Relaxed structures: R-3 MgTiO3(10-14) on F-43m LiAlGe(110)

2 cells of MgTiO3(10-14) on 3 of LiAlGe(110), with [20-2-1] along [1-1-2]; the film is strained by +2.2% and −1.8% in the plane and +0.2% along its normal. The learned potential PET-MAD placed the film on the substrate, for up to three pairs of terminations. DFT then relaxed up to 6 Å on each side of the interface, with the rest of the substrate held and the rest of the film rigid, and the same atoms of each slab alone.

The interface (33 Al, 33 Ge, 33 Li, 28 Mg, 84 O and 28 Ti atoms), relaxed in r2SCAN+rVV10:
239
Lattice="4.2082 5.9513 0 -8.4164 5.9513 0 0 0 56" pbc="T T F"
Li -4.209 5.789 7.263
Li -0.001 5.789 7.263
Li -4.209 11.741 7.263
Ge -6.313 7.388 7.485
Ge -2.105 7.388 7.485
Ge 2.103 7.388 7.485
Al -0.001 2.587 8.044
Al -4.209 8.538 8.044
Al 0 8.538 8.044
Al -6.312 6.014 9.629
Al -2.104 6.014 9.629
Al 2.105 6.014 9.629
Li -2.104 3.006 9.729
Li 2.104 3.006 9.729
Ge -4.208 4.513 9.671
Ge 0.001 4.513 9.671
Li -2.104 8.957 9.729
Ge -4.208 10.464 9.671
Al 0 2.965 11.787
Li -4.208 5.945 11.796
Li 0.001 5.945 11.796
Ge -6.312 7.429 11.814
Ge -2.104 7.429 11.814
Ge 2.104 7.429 11.814
Al -4.208 8.917 11.787
Al 0 8.917 11.787
Li -4.208 11.896 11.796
Li -2.104 2.976 13.897
Li 2.104 2.976 13.897
Ge -4.208 4.463 13.897
Ge 0 4.463 13.897
Al -6.312 5.951 13.897
Al -2.104 5.951 13.897
Al 2.104 5.951 13.897
Li -2.104 8.927 13.897
Ge -4.208 10.415 13.897
Li 0 0 16.001
Ge -2.104 1.488 16.001
Al -4.208 2.976 16.001
Al 0 2.976 16.001
Li -4.208 5.951 16.001
Li 0 5.951 16.001
Ge -6.312 7.439 16.001
Ge -2.104 7.439 16.001
Al -4.208 8.927 16.001
Li -2.104 2.976 18.105
Li 2.104 2.976 18.105
Ge -4.208 4.463 18.105
Ge 0 4.463 18.105
Al -6.312 5.951 18.105
Al -2.104 5.951 18.105
Al 2.104 5.951 18.105
Li -2.104 8.927 18.105
Ge -4.208 10.415 18.105
Li 0 0 20.209
Ge -2.104 1.488 20.209
Al -4.208 2.976 20.209
Al 0 2.976 20.209
Li -4.208 5.951 20.209
Li 0 5.951 20.209
Ge -6.312 7.439 20.209
Ge -2.104 7.439 20.209
Al -4.208 8.927 20.209
Li -2.104 2.976 22.313
Li 2.104 2.976 22.313
Ge -4.208 4.463 22.313
Ge 0 4.463 22.313
Al -6.312 5.951 22.313
Al -2.104 5.951 22.313
Al 2.104 5.951 22.313
Li -2.104 8.927 22.313
Ge -4.208 10.415 22.313
Ge -2.084 1.509 24.386
Al 0.04 2.975 24.416
Li -4.258 5.93 24.445
Li 0.027 5.981 24.401
Ge -6.313 7.423 24.427
Ge -2.129 7.41 24.389
Al -4.226 8.923 24.424
Al -0.021 8.905 24.447
Li -4.2 11.893 24.417
Li -2.064 3.066 26.399
Al -2.112 5.823 26.392
Li -2.108 8.938 26.44
Li 2.072 2.985 26.54
Ge 0.059 4.503 26.504
Al 2.142 6.043 26.503
Ge -4.219 10.44 26.539
Ge -4.259 4.456 26.62
Al -6.346 5.983 26.588
Ge -2.103 7.246 28.346
Al -4.164 8.684 28.37
Ge -2.039 1.707 28.479
Li 0.09 5.998 28.491
Al 0.037 3.01 28.636
Al -0.104 8.707 28.602
Ge -6.399 7.46 28.679
Li 4.04 5.791 28.843
Li -4.273 5.976 28.79
O -3.557 9.145 30.009
O 0.746 5.968 30.189
O 0.033 3.484 30.477
O -0.444 8.762 30.482
O 3.339 5.446 30.709
O -4.143 6.258 30.749
Ti -2.729 7.352 30.903
Mg -0.585 1.5 31.056
Ti 1.62 4.604 31.152
Mg -4.832 4.506 31.407
Mg -5.933 7.179 31.399
Ti 0.37 7.273 31.39
Ti -3.919 10.085 31.526
Mg -1.58 4.221 31.55
O -1.417 6.26 31.69
O -2.248 2.265 31.836
O -6.587 5.239 31.793
O -5.661 9.116 31.84
O -3.048 8.528 32.453
O 1.149 5.549 32.618
O 0.672 1.476 32.685
O -3.413 4.459 32.752
O -5.157 6.737 33.449
O -0.109 7.815 33.359
O -0.929 3.825 33.47
O -4.31 10.726 33.486
Ti -2.726 2.779 33.791
Ti -6.957 5.751 33.766
Mg -0.623 5.817 33.79
Mg -4.885 8.711 33.784
Mg -1.92 8.44 34.149
Ti 0.221 2.495 34.177
Ti -3.983 5.485 34.216
Mg 2.347 5.462 34.238
O -1.569 1.5 34.514
O 1.762 3.461 34.543
O -5.775 4.456 34.467
O -2.432 6.456 34.527
O -7.443 6.803 35.228
O -3.247 3.822 35.252
O 0.554 5.706 35.445
O -3.67 8.663 35.439
O -0.243 3.061 36.173
O 3.085 5.052 36.179
O -4.451 6.037 36.173
O -1.123 8.027 36.179
Mg -0.817 1.075 36.502
Ti 1.3 4.046 36.505
Mg -5.026 4.05 36.502
Ti -2.908 7.021 36.505
Mg -2.051 3.755 36.909
Mg -6.26 6.731 36.909
Ti 0.038 6.735 36.906
Ti -4.17 9.711 36.906
O -1.744 5.729 37.231
O 1.583 7.719 37.238
O -5.953 8.705 37.231
O -2.625 10.695 37.238
O 0.8 5.086 37.971
O -3.408 8.062 37.971
O 0.379 1.003 38.155
O -3.83 3.979 38.155
O -1.284 3.337 38.893
O -5.492 6.312 38.893
O -0.404 7.297 38.887
O -4.612 10.273 38.887
Ti -3.069 2.331 39.219
Ti -7.277 5.306 39.219
Mg -0.978 5.311 39.216
Mg -5.186 8.286 39.216
Ti -0.122 2.045 39.62
Ti -4.331 5.02 39.62
Mg 1.996 5.016 39.624
Mg -2.212 7.992 39.624
O 2.303 6.99 39.946
O -1.905 9.965 39.946
O 1.422 3.029 39.952
O -2.786 6.004 39.952
O -3.569 3.371 40.685
O -7.777 6.347 40.685
O 0.218 5.239 40.87
O -3.99 8.215 40.87
O -0.565 2.606 41.602
O 2.764 4.597 41.608
O -4.773 5.582 41.602
O -1.444 7.573 41.608
Ti 0.978 3.591 41.934
Ti -3.23 6.567 41.934
Mg 3.069 6.571 41.931
Mg -1.139 9.547 41.931
Mg -2.373 3.301 42.338
Mg -6.581 6.276 42.338
Ti -0.283 6.281 42.335
Ti -4.491 9.256 42.335
O -2.066 5.274 42.66
O 1.262 7.265 42.667
O -6.274 8.25 42.66
O -2.946 10.24 42.667
O 0.478 4.632 43.4
O -3.73 7.607 43.4
O 0.068 0.551 43.594
O -4.14 3.527 43.594
O -0.747 6.852 44.303
O -4.956 9.827 44.303
O -1.613 2.876 44.356
O -5.821 5.852 44.356
Mg -1.293 4.855 44.641
Mg -5.502 7.83 44.641
Ti 0.805 7.814 44.639
Ti -3.403 10.79 44.639
Ti -0.421 1.597 45.063
Mg 1.654 4.509 45.057
Ti -4.629 4.573 45.063
Mg -2.554 7.484 45.057
O 1.974 6.51 45.32
O -2.234 9.486 45.32
O 1.124 2.538 45.394
O -3.084 5.514 45.394
O -3.923 2.885 46.113
O -8.131 5.861 46.113
O -0.077 4.791 46.267
O -4.285 7.767 46.267
O -0.868 2.049 47.088
O -5.076 5.024 47.088
O 2.433 4.113 47.16
Mg 2.576 6.094 47.217
O -1.775 7.088 47.16
Mg -1.633 9.07 47.217
Ti 0.73 3.097 47.478
Ti -3.479 6.073 47.478
Mg -2.608 2.818 47.637
Mg -6.816 5.793 47.637
Ti -0.501 5.704 47.779
Ti -4.709 8.679 47.779
O -2.398 4.753 48.125
O 0.909 6.863 48.086
O -6.606 7.729 48.125
O -3.3 9.838 48.086
O 0.125 4.206 48.756
O -4.083 7.181 48.756

The strained slab of R-3 MgTiO3(10-14) alone (28 Mg, 84 O and 28 Ti atoms), relaxed in r2SCAN+rVV10:
140
Lattice="4.2082 5.9513 0 -8.4164 5.9513 0 0 0 32" pbc="T T F"
O 0.903 6.106 6.662
O -3.305 9.082 6.662
O 0.117 3.448 7.337
O 3.422 5.561 7.295
O -4.09 6.424 7.337
O -0.787 8.537 7.295
Ti 1.521 4.609 7.636
Ti -2.687 7.584 7.637
Mg -0.58 1.538 7.78
Mg -4.788 4.513 7.78
Ti 0.283 7.21 7.94
Ti -3.925 10.186 7.94
Mg -1.55 4.215 8.196
Mg -5.758 7.19 8.196
O -2.315 2.301 8.334
O -6.523 5.276 8.334
O -1.405 6.195 8.262
O -5.613 9.171 8.262
O 1.1 5.513 9.154
O -3.108 8.489 9.154
O 0.739 1.472 9.298
O -3.469 4.448 9.298
O -0.102 7.763 10.015
O -4.311 10.739 10.015
O -0.948 3.801 10.097
O -5.157 6.777 10.097
Ti -2.76 2.754 10.344
Ti -6.968 5.73 10.344
Mg -0.627 5.795 10.371
Mg -4.836 8.77 10.371
Ti 0.222 2.491 10.775
Ti -3.986 5.466 10.775
Mg 2.324 5.452 10.773
Mg -1.884 8.428 10.773
O -1.573 1.479 11.055
O 1.772 3.455 11.113
O -5.781 4.454 11.055
O -2.436 6.431 11.113
O -3.251 3.803 11.814
O -7.459 6.779 11.814
O 0.557 5.682 12.03
O -3.651 8.657 12.03
O -0.239 3.042 12.75
O 3.089 5.033 12.756
O -4.447 6.018 12.75
O -1.119 8.009 12.756
Mg -0.813 1.056 13.079
Mg -5.021 4.032 13.079
Ti 1.304 4.027 13.082
Ti -2.904 7.003 13.082
Mg -2.047 3.737 13.487
Mg -6.255 6.712 13.487
Ti 0.042 6.717 13.483
Ti -4.166 9.692 13.483
O -1.74 5.71 13.809
O 1.587 7.701 13.815
O -5.949 8.686 13.809
O -2.621 10.676 13.815
O 0.804 5.067 14.548
O -3.404 8.043 14.548
O 0.383 0.984 14.733
O -3.826 3.96 14.733
O -1.279 3.318 15.471
O -5.488 6.294 15.471
O -0.4 7.278 15.465
O -4.608 10.254 15.465
Ti -3.065 2.312 15.797
Ti -7.273 5.288 15.797
Mg -0.974 5.292 15.794
Mg -5.182 8.268 15.794
Ti -0.118 2.026 16.198
Ti -4.327 5.002 16.198
Mg 2 4.997 16.201
Mg -2.208 7.973 16.201
O 1.427 3.01 16.53
O -2.782 5.986 16.53
O 2.307 6.971 16.523
O -1.901 9.947 16.523
O -3.565 3.352 17.263
O -7.773 6.328 17.263
O 0.222 5.221 17.447
O -3.986 8.196 17.447
O -0.56 2.588 18.179
O 2.768 4.579 18.185
O -4.769 5.563 18.179
O -1.44 7.554 18.185
Ti 0.982 3.573 18.511
Ti -3.226 6.548 18.511
Mg 3.073 6.553 18.508
Mg -1.135 9.528 18.508
Mg -2.369 3.282 18.916
Mg -6.577 6.258 18.916
Ti -0.279 6.262 18.912
Ti -4.487 9.238 18.912
O -2.062 5.256 19.238
O 1.266 7.246 19.244
O -6.27 8.232 19.238
O -2.942 10.222 19.244
O 0.482 4.613 19.977
O -3.726 7.589 19.977
O 0.072 0.532 20.171
O -4.136 3.508 20.171
O -1.609 2.858 20.933
O -5.817 5.833 20.933
O -0.743 6.833 20.88
O -4.952 9.809 20.88
Mg -1.289 4.836 21.219
Mg -5.497 7.812 21.219
Ti 0.809 7.795 21.217
Ti -3.399 10.771 21.217
Ti -0.417 1.579 21.641
Mg 1.658 4.49 21.635
Ti -4.625 4.554 21.641
Mg -2.55 7.466 21.635
O 1.978 6.492 21.897
O -2.23 9.467 21.897
O 1.128 2.52 21.971
O -3.08 5.495 21.971
O -3.919 2.867 22.691
O -8.127 5.842 22.691
O -0.073 4.773 22.844
O -4.281 7.748 22.844
O -0.864 2.03 23.666
O 2.437 4.094 23.738
O -5.072 5.006 23.666
O -1.771 7.07 23.738
Mg 2.58 6.076 23.794
Mg -1.628 9.051 23.794
Ti 0.734 3.079 24.055
Ti -3.474 6.054 24.055
Mg -2.604 2.799 24.214
Mg -6.812 5.775 24.214
Ti -0.497 5.685 24.357
Ti -4.705 8.661 24.357
O -2.394 4.734 24.703
O 0.913 6.844 24.664
O -6.602 7.71 24.703
O -3.296 9.82 24.664
O 0.129 4.187 25.333
O -4.079 7.163 25.333
